Relaxed structures: I41/amd TiO2(101) on I41/a BaWO4(101)

2 cells of TiO2(101) on 1 of BaWO4(101), with [1-1-1] along [010]; the film is strained by +2.8% and −3.2% in the plane and +0.4% along its normal. The learned potential PET-MAD placed the film on the substrate, for up to three pairs of terminations. DFT then relaxed up to 6 Å on each side of the interface, with the rest of the substrate held and the rest of the film rigid, and the same atoms of each slab alone.

The interface (8 Ba, 80 O, 24 Ti and 8 W atoms), relaxed in r2SCAN+rVV10:
120
Lattice="5.609 0 0 2.8045 6.8779 0 0 0 53.76" pbc="T T F"
O 7.349 6.597 6.518
Ba 2.881 1.78 6.632
O 3.427 4.278 6.853
O 6.274 3.107 7.413
W 2.849 5.766 7.621
O 4.247 6.867 7.888
O 4.271 1.68 8.824
W 5.607 2.856 9.027
O 7.685 5.41 9.202
O 4.909 4.316 9.78
O 1.307 2.246 10.077
Ba 5.614 6.857 10.296
Ba 2.804 4.027 11.58
O 4.314 1.781 11.798
O 3.521 6.597 12.085
O 6.326 5.556 12.55
W 5.609 1.16 12.86
O 1.295 2.365 13.107
O 4.314 3.966 13.894
W 5.609 5.171 14.141
O 4.892 0.775 14.451
O 4.892 6.612 14.916
O 6.905 4.55 15.203
Ba 2.804 2.304 15.421
Ba 2.804 6.314 16.701
O 4.314 4.068 16.92
O 6.326 2.006 17.207
O 3.521 0.965 17.672
W 5.609 3.447 17.982
O 6.904 4.652 18.229
O 4.314 6.253 19.015
W 2.804 0.58 19.262
O 4.892 3.062 19.573
O 2.088 2.021 20.037
O 6.904 6.837 20.325
Ba 2.804 4.591 20.543
Ba 5.577 1.757 21.878
O 4.235 6.356 22.093
O 6.318 4.278 22.157
W 5.657 5.72 22.99
O 4.163 0.024 23.227
O 3.593 3.028 23.489
O 1.193 1.75 24.277
O 5.147 5.309 24.605
W 2.664 2.517 24.911
Ba 2.896 6.507 25.432
O 2.209 3.922 25.915
O 3.475 1.296 25.96
O 5.714 1.436 27.385
O 4.148 5.048 27.366
O 7.005 6.01 27.864
Ti 4.003 1.062 28.083
Ti 2.557 4.451 28.126
O 2.847 2.589 28.232
O 2.237 0.336 28.8
O 6.35 3.778 28.77
Ti 5.245 5.344 28.826
Ti 1.09 1.891 28.9
O 4.883 1.333 29.678
O 3.441 4.851 29.681
O 1.35 1.973 30.85
O 5.556 5.424 30.833
Ti 5.216 1.48 31.601
Ti 3.831 4.929 31.595
O 4.12 3.046 31.718
O 2.722 6.485 31.756
O 3.461 0.791 32.301
O 2.057 4.226 32.295
Ti 2.368 2.355 32.445
Ti 6.575 5.794 32.445
O 6.22 1.854 33.179
O 4.818 5.293 33.179
O 2.698 2.448 34.362
O 6.904 5.887 34.362
Ti 0.939 1.946 35.093
Ti 5.145 5.385 35.093
O 1.252 0.074 35.252
O 5.458 3.513 35.252
O 4.8 1.258 35.819
O 3.398 4.697 35.819
Ti 3.709 2.825 35.975
Ti 7.916 6.264 35.975
O 1.952 2.324 36.709
O 6.159 5.763 36.709
O 4.039 2.918 37.892
O 2.636 6.357 37.892
Ti 2.279 2.416 38.623
Ti 6.486 5.855 38.623
O 2.593 0.544 38.782
O 6.799 3.983 38.782
O 6.141 1.728 39.349
O 4.739 5.167 39.349
Ti 5.05 3.295 39.504
Ti 3.648 6.734 39.504
O 3.293 2.794 40.239
O 7.5 6.232 40.239
O 5.38 3.388 41.421
O 3.977 6.827 41.421
Ti 3.62 2.885 42.153
Ti 7.827 6.324 42.153
O 3.933 1.014 42.311
O 2.531 4.452 42.311
O 1.864 2.192 42.838
O 6.071 5.631 42.838
Ti 2.152 0.31 42.979
Ti 6.359 3.749 42.979
O 4.67 3.258 43.771
O 3.268 6.697 43.771
O 2.594 0.468 44.888
O 6.8 3.907 44.888
O 5.308 1.499 45.812
Ti 5.016 3.378 45.816
O 3.905 4.938 45.812
Ti 3.614 6.817 45.816
Ti 3.477 0.784 46.402
Ti 2.075 4.223 46.402
O 3.286 2.704 46.651
O 7.493 6.142 46.651
O 1.922 0.312 47.239
O 6.129 3.751 47.239

The slab of I41/a BaWO4(101) alone (8 Ba, 32 O and 8 W atoms), relaxed in r2SCAN+rVV10:
48
Lattice="5.609 0 0 2.8045 6.8779 0 0 0 33.6" pbc="T T F"
O 7.349 6.597 7.252
Ba 2.881 1.78 7.367
O 3.427 4.278 7.588
O 6.274 3.107 8.147
W 2.849 5.766 8.355
O 4.247 6.867 8.622
O 4.271 1.68 9.559
W 5.607 2.856 9.761
O 7.685 5.41 9.936
O 4.909 4.316 10.514
O 1.307 2.246 10.811
Ba 5.614 6.857 11.031
Ba 2.804 4.027 12.314
O 4.314 1.781 12.533
O 3.521 6.597 12.82
O 6.326 5.556 13.285
W 5.609 1.16 13.595
O 1.295 2.365 13.842
O 4.314 3.966 14.628
W 5.609 5.171 14.875
O 4.892 0.775 15.185
O 4.892 6.612 15.65
O 6.905 4.55 15.937
Ba 2.804 2.304 16.156
Ba 2.804 6.314 17.436
O 4.314 4.068 17.654
O 6.326 2.006 17.941
O 3.521 0.965 18.406
W 5.609 3.447 18.716
O 6.904 4.652 18.963
O 4.314 6.253 19.75
W 2.804 0.58 19.997
O 4.892 3.062 20.307
O 2.088 2.021 20.772
O 6.904 6.837 21.059
Ba 2.804 4.591 21.277
Ba 5.606 1.758 22.549
O 4.296 6.375 22.782
O 6.31 4.299 23.081
O 3.537 3.198 23.651
W 5.608 5.761 23.828
O 4.132 0.069 24.029
O 1.358 1.746 24.953
W 2.758 2.843 25.226
O 4.941 5.501 25.441
O 2.179 4.334 25.989
Ba 8.34 6.834 26.205
O 3.864 2.016 26.338

The strained slab of I41/amd TiO2(101) alone (48 O and 24 Ti atoms), relaxed in r2SCAN+rVV10:
72
Lattice="5.609 0 0 2.8045 6.8779 0 0 0 33.6" pbc="T T F"
O 5.465 1.49 6.858
O 4.062 4.929 6.858
O 2.698 2.536 7.458
O 6.905 5.975 7.458
Ti 3.918 1.022 7.686
Ti 2.516 4.461 7.686
O 2.075 0.304 8.276
Ti 0.974 1.869 8.288
O 6.282 3.743 8.276
Ti 5.181 5.308 8.288
O 4.791 1.326 9.21
O 3.389 4.765 9.21
O 1.318 1.985 10.322
O 5.524 5.424 10.322
Ti 5.242 1.489 11.116
Ti 3.84 4.928 11.116
O 4.123 3.046 11.253
O 2.72 6.484 11.252
O 3.447 0.786 11.802
O 2.045 4.225 11.802
Ti 2.37 2.357 11.943
Ti 6.577 5.796 11.943
O 6.222 1.855 12.677
O 4.82 5.294 12.677
O 2.699 2.45 13.86
O 6.906 5.889 13.86
Ti 0.94 1.947 14.591
Ti 5.147 5.386 14.591
O 1.253 0.075 14.749
O 5.46 3.514 14.749
O 4.801 1.259 15.317
O 3.399 4.698 15.317
Ti 3.711 2.826 15.472
Ti 7.918 6.265 15.472
O 1.954 2.325 16.207
O 6.161 5.764 16.207
O 4.04 2.92 17.389
O 2.638 6.358 17.389
Ti 2.281 2.417 18.121
Ti 6.488 5.856 18.121
O 2.594 0.545 18.279
O 6.801 3.984 18.279
O 6.142 1.729 18.846
O 4.74 5.168 18.846
Ti 5.052 3.296 19.002
Ti 3.65 6.735 19.002
O 3.295 2.795 19.736
O 7.502 6.234 19.736
O 5.381 3.389 20.919
O 3.979 6.828 20.919
Ti 3.622 2.887 21.65
Ti 7.829 6.326 21.65
O 3.935 1.015 21.809
O 2.533 4.454 21.809
O 1.865 2.194 22.336
O 6.072 5.633 22.336
Ti 2.154 0.312 22.476
Ti 6.361 3.751 22.476
O 4.671 3.26 23.268
O 3.269 6.699 23.268
O 2.595 0.469 24.385
O 6.802 3.908 24.385
O 5.309 1.5 25.309
Ti 5.018 3.38 25.313
O 3.907 4.939 25.309
Ti 3.615 6.819 25.313
Ti 3.479 0.785 25.899
Ti 2.077 4.224 25.899
O 3.288 2.705 26.148
O 7.495 6.144 26.148
O 1.924 0.313 26.736
O 6.131 3.752 26.736
